Relaxed surfaces of CdZnP4 (Pna21)

Miller indices refer to the conventional cell with roughly a = 19.3 Å, b = 5.3 Å, c = 5.0 Å. A slab's termination, or an adsorbate's site, needn't be the most stable one. Unless it was free, the lattice is the bulk crystal's, which may come from another functional.

A (100) slab (4 Cd, 16 P and 4 Zn atoms), relaxed in r2SCAN:
24
Lattice="5.0823 0 0 0 5.243 0 0 0 31.8773" pbc="T T F"
P 4.43 0.838 7.397
Cd 1.056 4.24 7.593
P 0.431 2.131 8.758
P 3.112 5.019 8.827
P 2.117 1.322 9.994
Zn 3.803 3.082 10.121
Zn 1.288 0.444 12.026
P 4.658 3.943 12.15
P 0.509 2.334 13.292
P 3.025 4.794 13.413
P 2.031 3.26 14.56
Cd 3.819 1.408 14.955
Cd 1.277 3.835 16.923
P 4.573 1.983 17.318
P 0.484 0.449 18.464
P 3.05 2.909 18.586
P 2.117 1.3 19.728
Zn 3.829 4.799 19.851
Zn 1.262 2.161 21.756
P 4.658 3.921 21.883
P 0.571 0.224 23.051
P 2.972 3.112 23.12
Cd 3.597 1.003 24.284
P 1.889 4.405 24.481

A (100) slab (4 Cd, 16 P and 4 Zn atoms), relaxed in r2SCAN:
24
Lattice="5.0823 0 0 0 5.243 0 0 0 31.9399" pbc="T T F"
P 4.537 3.856 7.169
Zn 1.047 0.297 7.623
P 0.472 2.399 8.433
P 3.061 4.77 8.592
P 2.018 3.266 9.732
Cd 3.808 1.415 10.124
Cd 1.276 3.867 12.092
P 4.576 2.009 12.48
P 0.486 0.481 13.637
P 3.056 2.941 13.743
P 2.124 1.338 14.891
Zn 3.825 4.828 15.018
Zn 1.284 2.206 16.922
P 4.665 3.96 17.049
P 0.514 0.319 18.197
P 3.027 3.102 18.303
P 2.035 4.63 19.46
Cd 3.818 1.246 19.848
Cd 1.267 4.037 21.816
P 4.559 0.644 22.208
P 0.52 2.149 23.348
P 3.013 5.02 23.507
Zn 3.589 2.918 24.317
P 1.996 1.234 24.771

A (210) slab (12 Cd, 48 P and 12 Zn atoms), relaxed in r2SCAN:
72
Lattice="5.0823 0 0 0 22.108 0 0 0 28.3502" pbc="T T F"
P 0.633 9.671 7.825
Zn 3.849 13.005 8.142
P 2.8 14.97 8.129
Cd 4.049 7.775 8.345
P 4.607 16.25 8.349
P 0.538 3.983 8.677
P 2.913 20.85 8.658
P 4.587 0.169 8.846
Cd 3.855 18.579 8.772
P 4.759 11.188 9.056
Zn 3.932 2.36 9.212
P 1.98 8.869 9.404
P 4.605 5.668 9.578
P 2.037 3.37 10.247
P 2.052 14.51 10.164
P 3.01 10.537 10.307
P 0.359 15.955 10.336
Zn 1.34 12.27 10.486
P 1.964 20.549 10.608
P 0.404 22.078 10.822
P 3.045 5.132 11.034
Cd 1.253 6.964 11.027
Cd 1.186 18.213 11.253
Zn 3.741 15.174 11.813
Zn 1.198 1.946 11.938
Cd 3.734 21.077 12.433
Cd 3.795 10.108 12.684
P 0.483 12.018 12.694
P 2.955 17.172 12.855
P 4.48 18.723 13.069
Zn 3.784 4.891 13.304
P 2.936 1.182 13.392
P 0.461 6.532 13.429
P 4.577 2.688 13.534
P 4.619 13.794 13.547
P 2.015 11.352 14.106
P 4.556 8.269 14.244
P 2.078 5.827 14.804
P 2.036 16.933 14.816
P 3.002 13.09 14.921
Zn 1.242 14.73 15.046
P 0.395 18.439 14.958
P 1.939 0.898 15.281
P 0.414 2.449 15.495
P 3.024 7.604 15.656
Cd 1.254 9.513 15.666
Cd 1.192 20.652 15.917
Zn 3.739 17.675 16.412
Zn 1.199 4.447 16.537
Cd 3.727 1.409 17.098
Cd 3.794 12.657 17.323
P 0.504 14.489 17.317
P 2.945 19.651 17.528
P 4.506 21.181 17.743
Zn 3.882 7.351 17.864
P 2.9 3.666 18.014
P 0.468 9.084 18.043
P 4.578 16.251 18.103
P 4.594 5.112 18.186
P 2.064 13.953 18.772
P 4.521 10.752 18.947
Zn 1.391 17.261 19.138
P 2.218 8.433 19.294
P 2.046 19.452 19.504
Cd 1.314 1.042 19.579
P 3.079 15.638 19.674
P 0.371 20.879 19.692
P 2.065 3.372 20.001
Cd 1.508 11.846 20.006
P 0.258 4.651 20.221
Zn 1.307 6.616 20.209
P 3.174 9.95 20.525
